Relaxed surfaces of PtSi2 (Fm-3m)

Miller indices refer to the conventional cell with roughly a = 5.6 Å. A slab's termination, or an adsorbate's site, needn't be the most stable one. Unless it was free, the lattice is the bulk crystal's, which may come from another functional.

A (111) slab (4 Pt and 8 Si atoms), relaxed in r2SCAN:
12
Lattice="4.0768 0 0 -2.0384 3.5306 0 0 0 25.8704" pbc="T T F"
Si 2.038 1.177 7.228
Pt 0 0 7.987
Si 0 2.354 8.745
Si 0 0 10.418
Pt 0 2.354 11.251
Si 2.038 1.177 12.119
Si 0 2.354 13.752
Pt 2.038 1.177 14.619
Si 0 0 15.453
Si 2.038 1.177 17.126
Pt 0 0 17.884
Si 0 2.354 18.643

A (111) slab with Pt beyond the crystal's formula (8 Pt and 14 Si atoms), relaxed in r2SCAN:
22
Lattice="4.0768 0 0 0 7.0612 0 0 0 25.8704" pbc="T T F"
Si 0 4.786 7.218
Pt 2.038 3.693 8.092
Pt 0 0.061 8.153
Si 0 2.429 8.644
Si 2.038 6.02 8.688
Si 2.038 3.478 10.426
Si 0 0.031 10.483
Pt 2.038 5.879 11.237
Pt 0 2.344 11.314
Si 2.038 1.174 12.126
Si 0 4.707 12.076
Si 2.038 5.887 13.744
Si 0 2.354 13.795
Pt 2.038 1.182 14.633
Pt 0 4.718 14.556
Si 2.038 3.583 15.445
Si 0 7.03 15.388
Si 2.038 1.041 17.182
Si 0 4.632 17.226
Pt 0 7 17.718
Pt 2.038 3.369 17.778
Si 0 2.276 18.653

A (111) slab with Pt beyond the crystal's formula (8 Pt and 14 Si atoms), relaxed in r2SCAN:
22
Lattice="4.0768 0 0 0 7.0612 0 0 0 25.8704" pbc="T T F"
Si 2.038 1.291 7.339
Si 0 4.888 7.535
Pt 0 0.194 8.017
Pt 2.038 3.647 8.084
Si 0 2.498 8.842
Si 0 7.019 10.385
Si 2.038 3.577 10.48
Pt 0 2.349 11.317
Pt 2.038 5.885 11.346
Si 2.038 1.163 12.05
Si 0 4.721 12.086
Si 0 2.341 13.784
Si 2.038 5.898 13.82
Pt 2.038 1.176 14.525
Pt 0 4.713 14.554
Si 2.038 3.484 15.39
Si 0 0.042 15.485
Si 0 4.563 17.029
Pt 2.038 3.414 17.787
Pt 0 6.867 17.854
Si 0 2.173 18.335
Si 2.038 5.77 18.532

A (111) slab with Si4 beyond the crystal's formula (3 Pt and 10 Si atoms), relaxed in r2SCAN:
13
Lattice="4.0768 0 0 -2.0384 3.5306 0 0 0 27.5348" pbc="T T F"
Si 0 0 7.304
Si 0 2.354 7.858
Si 0 0 9.693
Pt 0 2.354 10.496
Si 2.038 1.177 11.257
Si 0 2.354 12.959
Pt 2.038 1.177 13.767
Si 0 0 14.576
Si 2.038 1.177 16.278
Pt 0 0 17.039
Si 0 2.354 17.842
Si 0 0 19.677
Si 0 2.354 20.231
